Relaxed point defects in Ti2Nb2C3 (C2/m)

Each is one defect in a periodic cell, named by the atoms that it adds and removes. Nearby atoms may have rearranged, and its site needn't be the most stable one. Unless it was free, the lattice is the bulk crystal's, which may come from another functional.

One C vacancy (C26Nb18Ti18), relaxed in r2SCAN:
62
Lattice="-9.2999 0 -5.3046 3.3082 -4.6738 10.6164 6.6163 0 21.2328" pbc="T T T"
Nb -8.286 0 -3.294
C -7.429 0 -1.331
Ti -3.678 0 -0.586
Ti -6.484 0 0.576
C -2.729 0 1.305
Nb -4.101 -1.544 1.947
Nb -1.886 0 3.355
C -3.221 -1.56 4.008
Ti -4.555 -3.056 4.682
Ti 0.494 -1.565 4.729
Ti -4.598 0 4.727
C -0.897 -3.115 5.308
C -0.892 0 5.313
Ti -2.284 -1.559 5.901
C -3.681 -3.12 6.615
C 1.432 -1.555 6.617
C -3.673 0 6.62
Nb -4.99 -1.573 7.248
Nb 0.104 -3.111 7.26
Nb 0.127 0 7.257
Nb -2.787 -3.111 8.668
Nb 2.306 -1.573 8.681
Nb -2.81 0 8.671
C 0.997 -3.12 9.313
C -4.116 -1.555 9.311
C 0.989 0 9.308
Ti -0.4 -1.559 10.027
C -1.786 -3.115 10.62
C 3.308 -1.582 10.616
C -1.792 0 10.616
Ti 1.871 -3.056 11.246
Ti -3.178 -1.565 11.199
Ti 1.914 0 11.201
C 0.537 -1.56 11.92
Nb -0.793 -3.13 12.564
Nb -0.798 0 12.573
Nb 1.417 -1.544 13.981
C 0.087 -3.113 14.625
C 0.045 0 14.623
Ti 3.802 -3.109 15.346
Ti -1.247 -1.618 15.299
Ti 3.8 0 15.352
C 2.411 -1.559 15.925
Ti 1.024 -3.115 16.517
Ti 0.994 0 16.514
C 4.74 -3.118 17.233
C -0.372 -1.554 17.232
C 4.745 0 17.259
Nb -1.681 -3.101 17.864
Nb 3.412 -1.563 17.876
Nb 5.603 0 19.222
Nb 5.614 -3.101 19.297
Nb 0.521 -1.563 19.285
C -0.808 -3.118 19.928
C 4.305 -1.554 19.929
Ti 2.908 -3.115 20.644
C 6.616 -3.092 21.233
C 1.522 -1.559 21.236
Ti 0.13 -3.109 21.815
Ti 5.18 -1.618 21.862
C 3.845 -3.113 22.536
Nb 4.725 -3.13 24.597
